Relaxed structures: Pn-3m Cu2O(111) on Fm-3m ZrO2(111)

1 cell of Cu2O(111) on 3 of ZrO2(111), with [1-10] along [1-21]; the film is strained by +3.8% and +3.8% in the plane and −6.2% along its normal. The learned potential PET-MAD placed the film on the substrate, for up to three pairs of terminations. DFT then relaxed up to 6 Å on each side of the interface, with the rest of the substrate held and the rest of the film rigid, and the same atoms of each slab alone.

The strained slab of Pn-3m Cu2O(111) alone (36 Cu and 18 O atoms), relaxed in r2SCAN+rVV10:
54
Lattice="0 6.2226 0 -5.3889 -3.1113 0 0 0 33.6" pbc="T T F"
O -5.353 2.707 7.21
Cu -0.789 1.138 7.728
Cu -3.604 2.75 7.689
Cu -0.925 4.359 7.723
O -1.767 2.716 8.011
Cu -3.27 -1.136 8.103
O -3.823 0.048 9.479
Cu -1.915 2.96 9.864
Cu -2.047 0.071 10.02
Cu -4.71 1.584 9.971
Cu -4.769 -1.454 10.072
O -0.23 0.034 10.402
O -2.039 3.164 11.704
Cu -2.933 -1.506 12.212
Cu -0.238 0.049 12.212
Cu -2.934 1.605 12.211
Cu -0.239 3.161 12.211
O -3.832 0.049 12.676
O -0.239 0.049 14.044
Cu -3.83 0.049 14.508
Cu -1.137 1.606 14.508
Cu -3.832 3.161 14.507
Cu -1.138 4.716 14.507
O -2.035 3.161 14.972
O -3.832 0.049 16.34
Cu -4.731 -1.507 16.803
Cu -2.035 0.05 16.803
Cu -4.729 1.606 16.804
Cu -2.034 3.16 16.804
O -0.239 0.05 17.268
O -2.035 3.161 18.636
Cu -2.933 -1.506 19.1
Cu -0.238 0.049 19.1
Cu -2.934 1.605 19.099
Cu -0.239 3.161 19.099
O -3.832 0.049 19.564
O -0.239 0.049 20.932
Cu -3.83 0.049 21.396
Cu -1.137 1.606 21.396
Cu -3.832 3.161 21.395
Cu -1.138 4.716 21.395
O -2.035 3.161 21.86
O -3.849 0.04 23.2
Cu -4.696 1.657 23.542
Cu -2.033 0.089 23.571
Cu -4.743 -1.521 23.666
Cu -2.173 2.941 23.7
O -0.256 0.049 24.097
Cu -0.832 5.139 25.522
O -2.313 2.718 25.554
Cu -3.259 1.141 25.869
Cu -0.474 2.766 25.874
Cu -3.16 4.36 25.853
O -4.11 -0.392 26.352
